Relaxed crystal structures

CaSiTeO6 (P312), relaxed in r2SCANh:
{"group": "P312", "cell": {"a": 4.904, "c": 5.069}, "sites": [["Ca", "1a", 0, 0, 0], ["Si", "1d", "1/3", "2/3", 0.5], ["Te", "1f", "2/3", "1/3", 0.5], ["O", "6l", 0.0182, 0.3845, 0.7026]]}

LiCa7Si8Te8O48 (P1), relaxed in r2SCANh:
{"group": "P1", "cell": {"a": 9.809, "b": 9.799, "c": 10.103, "alpha": 89.94, "beta": 89.96, "gamma": 119.94}, "sites": [["Li", "1a", 0.0111, 1.0004, 0.0421], ["Ca", "1a", 0.0025, 0.0005, 0.4973], ["Ca", "1a", -0.0003, 0.5019, 0.0023], ["Ca", "1a", 0.0033, 0.5047, 0.4977], ["Ca", "1a", 0.496, 0.001, 0.0025], ["Ca", "1a", 0.4973, -0.002, 0.4982], ["Ca", "1a", 0.4996, 0.4984, 0.0026], ["Ca", "1a", 0.4964, 0.4957, 0.4969], ["Si", "1a", 0.333, 0.1667, 0.2497], ["Si", "1a", 0.3305, 0.1656, 0.7531], ["Si", "1a", 0.3342, 0.6671, 0.2493], ["Si", "1a", 0.3285, 0.6654, 0.75], ["Si", "1a", 0.8345, 0.1659, 0.2484], ["Si", "1a", 0.8349, 0.175, 0.7462], ["Si", "1a", 0.8339, 0.6672, 0.2497], ["Si", "1a", 0.8348, 0.6667, 0.7534], ["Te", "1a", 0.1666, 0.8343, 0.2488], ["Te", "1a", 0.1636, 0.8339, 0.7538], ["Te", "1a", 0.1657, 0.3325, 0.2483], ["Te", "1a", 0.1675, 0.3326, 0.7562], ["Te", "1a", 0.6686, 0.8334, 0.2473], ["Te", "1a", 0.6608, 0.8263, 0.746], ["Te", "1a", 0.6673, 0.333, 0.2506], ["Te", "1a", 0.6641, 0.3335, 0.749], ["O", "1a", 0.1934, 0.1845, 0.3525], ["O", "1a", 0.3169, 0.0091, 0.3516], ["O", "1a", 0.4913, 0.3065, 0.3523], ["O", "1a", 0.4914, 0.1839, 0.1485], ["O", "1a", 0.1915, 0.0101, 0.1488], ["O", "1a", 0.3194, 0.3097, 0.15], ["O", "1a", 0.1933, 0.1844, 0.8564], ["O", "1a", 0.318, 0.0093, 0.8519], ["O", "1a", 0.4909, 0.3065, 0.8533], ["O", "1a", 0.4895, 0.1831, 0.6487], ["O", "1a", 0.1903, 0.0094, 0.6509], ["O", "1a", 0.3155, 0.3076, 0.6505], ["O", "1a", 0.1943, 0.6851, 0.3512], ["O", "1a", 0.3159, 0.5088, 0.3507], ["O", "1a", 0.4924, 0.8081, 0.3497], ["O", "1a", 0.4914, 0.6831, 0.147], ["O", "1a", 0.1927, 0.5097, 0.1475], ["O", "1a", 0.3169, 0.808, 0.1475], ["O", "1a", 0.1931, 0.6841, 0.854], ["O", "1a", 0.3187, 0.5124, 0.8529], ["O", "1a", 0.4942, 0.8112, 0.8513], ["O", "1a", 0.4866, 0.6817, 0.6456], ["O", "1a", 0.1893, 0.5057, 0.6506], ["O", "1a", 0.3134, 0.8065, 0.65], ["O", "1a", 0.6919, 0.1814, 0.3508], ["O", "1a", 0.8165, 0.0085, 0.3509], ["O", "1a", 0.9907, 0.3076, 0.3515], ["O", "1a", 0.9915, 0.1811, 0.1482], ["O", "1a", 0.6923, 0.0094, 0.1464], ["O", "1a", 0.8172, 0.3076, 0.1481], ["O", "1a", 0.693, 0.1804, 0.8494], ["O", "1a", 0.8273, 0.0138, 0.8553], ["O", "1a", 0.9893, 0.3136, 0.8492], ["O", "1a", 0.9876, 0.1758, 0.6559], ["O", "1a", 0.6937, 0.0087, 0.6519], ["O", "1a", 0.815, 0.3086, 0.6451], ["O", "1a", 0.6918, 0.6824, 0.3513], ["O", "1a", 0.8165, 0.5085, 0.3523], ["O", "1a", 0.9912, 0.8068, 0.3527], ["O", "1a", 0.9911, 0.6812, 0.1502], ["O", "1a", 0.693, 0.5088, 0.1486], ["O", "1a", 0.8203, 0.8093, 0.1483], ["O", "1a", 0.6883, 0.6806, 0.8501], ["O", "1a", 0.8144, 0.506, 0.8523], ["O", "1a", 0.988, 0.8047, 0.8548], ["O", "1a", 0.9899, 0.6827, 0.65], ["O", "1a", 0.6916, 0.511, 0.6492], ["O", "1a", 0.8195, 0.812, 0.6511]]}

Ca7SbSi8Te8O48 (P1), relaxed in r2SCANh:
{"group": "P1", "cell": {"a": 9.88, "b": 9.856, "c": 10.101, "alpha": 90.05, "beta": 90.17, "gamma": 120.17}, "sites": [["Sb", "1a", 0.0033, 0.9883, 0.0183], ["Ca", "1a", -0.0091, -0.0049, 0.4986], ["Ca", "1a", -0.0002, 0.4964, -0.0006], ["Ca", "1a", -0.0019, 0.4989, 0.501], ["Ca", "1a", 0.4984, 0.0018, -0.0006], ["Ca", "1a", 0.5042, -0.0036, 0.4991], ["Ca", "1a", 0.4946, 0.4929, -0.0002], ["Ca", "1a", 0.5082, 0.509, 0.4969], ["Si", "1a", 0.3349, 0.169, 0.2509], ["Si", "1a", 0.3361, 0.1695, 0.7455], ["Si", "1a", 0.3302, 0.6577, 0.2508], ["Si", "1a", 0.3329, 0.6674, 0.7501], ["Si", "1a", 0.8254, 0.1664, 0.2553], ["Si", "1a", 0.8357, 0.1667, 0.7515], ["Si", "1a", 0.8417, 0.6687, 0.2491], ["Si", "1a", 0.8317, 0.6652, 0.7517], ["Te", "1a", 0.1714, 0.8281, 0.2537], ["Te", "1a", 0.1683, 0.8353, 0.7495], ["Te", "1a", 0.1614, 0.3272, 0.2537], ["Te", "1a", 0.1693, 0.3343, 0.747], ["Te", "1a", 0.6608, 0.8337, 0.2426], ["Te", "1a", 0.6656, 0.8322, 0.7526], ["Te", "1a", 0.667, 0.3376, 0.2503], ["Te", "1a", 0.6684, 0.3325, 0.7486], ["O", "1a", 0.1884, 0.1751, 0.3506], ["O", "1a", 0.3221, 0.0111, 0.3473], ["O", "1a", 0.49, 0.3125, 0.3497], ["O", "1a", 0.4901, 0.188, 0.1472], ["O", "1a", 0.1908, 0.0022, 0.1456], ["O", "1a", 0.3082, 0.3007, 0.1481], ["O", "1a", 0.2023, 0.1906, 0.848], ["O", "1a", 0.3178, 0.0114, 0.85], ["O", "1a", 0.4942, 0.3082, 0.8485], ["O", "1a", 0.4923, 0.1823, 0.6461], ["O", "1a", 0.1916, 0.0092, 0.6472], ["O", "1a", 0.3196, 0.3106, 0.6434], ["O", "1a", 0.1959, 0.6809, 0.3566], ["O", "1a", 0.3121, 0.5009, 0.3547], ["O", "1a", 0.4873, 0.798, 0.3517], ["O", "1a", 0.4712, 0.663, 0.1458], ["O", "1a", 0.1807, 0.4997, 0.1538], ["O", "1a", 0.3168, 0.8032, 0.1499], ["O", "1a", 0.1931, 0.6851, 0.8513], ["O", "1a", 0.3171, 0.5107, 0.8501], ["O", "1a", 0.4905, 0.8083, 0.852], ["O", "1a", 0.4909, 0.6846, 0.6487], ["O", "1a", 0.1919, 0.5099, 0.6477], ["O", "1a", 0.3165, 0.8082, 0.6481], ["O", "1a", 0.6904, 0.1906, 0.3567], ["O", "1a", 0.8078, 0.0117, 0.3548], ["O", "1a", 0.9884, 0.3042, 0.3548], ["O", "1a", 0.984, 0.1743, 0.1527], ["O", "1a", 0.6833, 0.0252, 0.1509], ["O", "1a", 0.8201, 0.3144, 0.1541], ["O", "1a", 0.6951, 0.1847, 0.8519], ["O", "1a", 0.8145, 0.0074, 0.855], ["O", "1a", 0.9941, 0.3071, 0.8506], ["O", "1a", 0.9912, 0.1812, 0.6489], ["O", "1a", 0.6944, 0.0085, 0.6503], ["O", "1a", 0.8185, 0.3069, 0.6488], ["O", "1a", 0.7057, 0.6897, 0.3448], ["O", "1a", 0.8171, 0.511, 0.3535], ["O", "1a", 0.9992, 0.8088, 0.3528], ["O", "1a", 0.9982, 0.674, 0.1544], ["O", "1a", 0.6971, 0.513, 0.1467], ["O", "1a", 0.8521, 0.8143, 0.136], ["O", "1a", 0.6914, 0.6816, 0.8533], ["O", "1a", 0.8176, 0.5091, 0.8512], ["O", "1a", 0.9926, 0.8072, 0.8559], ["O", "1a", 0.9903, 0.6852, 0.6508], ["O", "1a", 0.694, 0.5087, 0.6479], ["O", "1a", 0.8155, 0.8063, 0.6516]]}

Ca7BiSi8Te8O48 (P312), relaxed in r2SCANh:
{"group": "P312", "cell": {"a": 9.864, "c": 10.125}, "sites": [["Ca", "1a", 0, 0, 0], ["Ca", "3j", 0.5008, 0.4992, 0], ["Ca", "3k", 0.4998, 0.5002, 0.5], ["Bi", "1b", 0, 0, 0.5], ["Si", "2h", "1/3", "2/3", 0.2495], ["Si", "6l", 0.3347, 0.1666, 0.2492], ["Te", "2i", "2/3", "1/3", 0.2507], ["Te", "6l", 0.1666, 0.3351, 0.2486], ["O", "6l", 0.1924, 0.5107, 0.1475], ["O", "6l", 0.1932, 0.0095, 0.6474], ["O", "6l", 0.1927, 0.0102, 0.1488], ["O", "6l", 0.1932, 0.5102, 0.649], ["O", "6l", 0.3163, 0.01, 0.3521], ["O", "6l", 0.3164, 0.0102, 0.8509], ["O", "6l", 0.4905, 0.183, 0.1485], ["O", "6l", 0.4896, 0.1827, 0.6484]]}

Ca7CrSi8Te8O48 (C2), relaxed in r2SCANh:
{"group": "C2", "cell": {"a": 9.797, "b": 16.986, "c": 10.026, "beta": 90.64}, "sites": [["Ca", "2a", 0, 0, 0], ["Ca", "2a", 0, 0.4993, 0], ["Ca", "2b", 0, 0.5014, 0.5], ["Ca", "4c", 0.249, 0.2512, 0.0003], ["Ca", "4c", 0.2495, 0.7498, 0.4998], ["Cr", "2b", 0, 0.0017, 0.5], ["Si", "4c", 0.0022, 0.8334, 0.2524], ["Si", "4c", 0.0027, 0.3343, 0.2514], ["Si", "4c", 0.2452, 0.0845, 0.7458], ["Si", "4c", 0.2477, 0.5832, 0.748], ["Te", "4c", 0.0032, 0.1671, 0.2526], ["Te", "4c", 0.0029, 0.6666, 0.2502], ["Te", "4c", 0.2453, 0.9171, 0.7436], ["Te", "4c", 0.2488, 0.4171, 0.747], ["O", "4c", 0.0595, 0.255, 0.8511], ["O", "4c", 0.061, 0.7546, 0.8515], ["O", "4c", 0.0653, 0.7546, 0.3528], ["O", "4c", 0.0657, 0.2555, 0.3537], ["O", "4c", 0.0863, 0.4045, 0.8501], ["O", "4c", 0.0856, 0.9042, 0.8489], ["O", "4c", 0.0892, 0.9053, 0.3561], ["O", "4c", 0.0913, 0.4047, 0.3561], ["O", "4c", 0.0984, 0.0918, 0.8494], ["O", "4c", 0.0988, 0.5911, 0.8513], ["O", "4c", 0.103, 0.0909, 0.3556], ["O", "4c", 0.1062, 0.5923, 0.3548], ["O", "4c", 0.1457, 0.342, 0.6461], ["O", "4c", 0.1456, 0.8401, 0.6455], ["O", "4c", 0.1501, 0.8419, 0.1506], ["O", "4c", 0.1514, 0.3435, 0.1509], ["O", "4c", 0.1593, 0.1553, 0.6461], ["O", "4c", 0.1587, 0.6536, 0.6467], ["O", "4c", 0.1651, 0.1541, 0.1506], ["O", "4c", 0.1655, 0.6541, 0.1492], ["O", "4c", 0.1744, 0.0046, 0.6392], ["O", "4c", 0.184, 0.5051, 0.6469], ["O", "4c", 0.1887, 0.0048, 0.1491], ["O", "4c", 0.1917, 0.5053, 0.1561]]}

Ca7SnSi8Te8O48 (P312), relaxed in r2SCANh:
{"group": "P312", "cell": {"a": 9.822, "c": 10.217}, "sites": [["Ca", "1a", 0, 0, 0], ["Ca", "3j", 0.5004, 0.4996, 0], ["Ca", "3k", 0.4997, 0.5003, 0.5], ["Sn", "1b", 0, 0, 0.5], ["Si", "2h", "1/3", "2/3", 0.2489], ["Si", "6l", 0.3342, 0.1669, 0.7525], ["Te", "2i", "2/3", "1/3", 0.2491], ["Te", "6l", 0.1669, 0.3343, 0.2474], ["O", "6l", 0.1924, 0.0093, 0.1478], ["O", "6l", 0.1925, 0.5094, 0.6511], ["O", "6l", 0.1922, 0.5099, 0.1477], ["O", "6l", 0.1961, 0.0093, 0.6524], ["O", "6l", 0.3169, 0.0091, 0.3486], ["O", "6l", 0.3168, 0.0087, 0.8537], ["O", "6l", 0.4912, 0.1829, 0.651], ["O", "6l", 0.4912, 0.1838, 0.1478]]}

Ca7MgSi8Te8O48 (P312), relaxed in r2SCANh:
{"group": "P312", "cell": {"a": 9.798, "c": 10.001}, "sites": [["Ca", "1a", 0, 0, 0], ["Ca", "3j", 0.4989, 0.5011, 0], ["Ca", "3k", 0.5008, 0.4992, 0.5], ["Mg", "1b", 0, 0, 0.5], ["Si", "2h", "1/3", "2/3", 0.2518], ["Si", "6l", 0.3325, 0.1652, 0.2537], ["Te", "2i", "2/3", "1/3", 0.2505], ["Te", "6l", 0.1657, 0.3318, 0.7452], ["O", "6l", 0.1862, 0.0088, 0.6413], ["O", "6l", 0.1917, 0.0088, 0.1506], ["O", "6l", 0.1921, 0.509, 0.6447], ["O", "6l", 0.1928, 0.5079, 0.1503], ["O", "6l", 0.3164, 0.01, 0.8469], ["O", "6l", 0.3185, 0.0095, 0.3546], ["O", "6l", 0.4904, 0.1821, 0.1491], ["O", "6l", 0.4905, 0.1842, 0.6457]]}

Ca7HgSi8Te8O48 (P312), relaxed in r2SCANh:
{"group": "P312", "cell": {"a": 9.815, "c": 10.121}, "sites": [["Ca", "1a", 0, 0, 0], ["Ca", "3j", 0.4997, 0.5003, 0], ["Ca", "3k", 0.5002, 0.4998, 0.5], ["Hg", "1b", 0, 0, 0.5], ["Si", "2h", "1/3", "2/3", 0.25], ["Si", "6l", 0.3337, 0.1664, 0.2501], ["Te", "2i", "2/3", "1/3", 0.2494], ["Te", "6l", 0.1664, 0.3334, 0.2506], ["O", "6l", 0.1919, 0.0091, 0.1492], ["O", "6l", 0.1925, 0.509, 0.1486], ["O", "6l", 0.1924, 0.5093, 0.6484], ["O", "6l", 0.1937, 0.0093, 0.6476], ["O", "6l", 0.3165, 0.0091, 0.8508], ["O", "6l", 0.318, 0.0094, 0.351], ["O", "6l", 0.4908, 0.1832, 0.148], ["O", "6l", 0.4912, 0.1835, 0.6489]]}
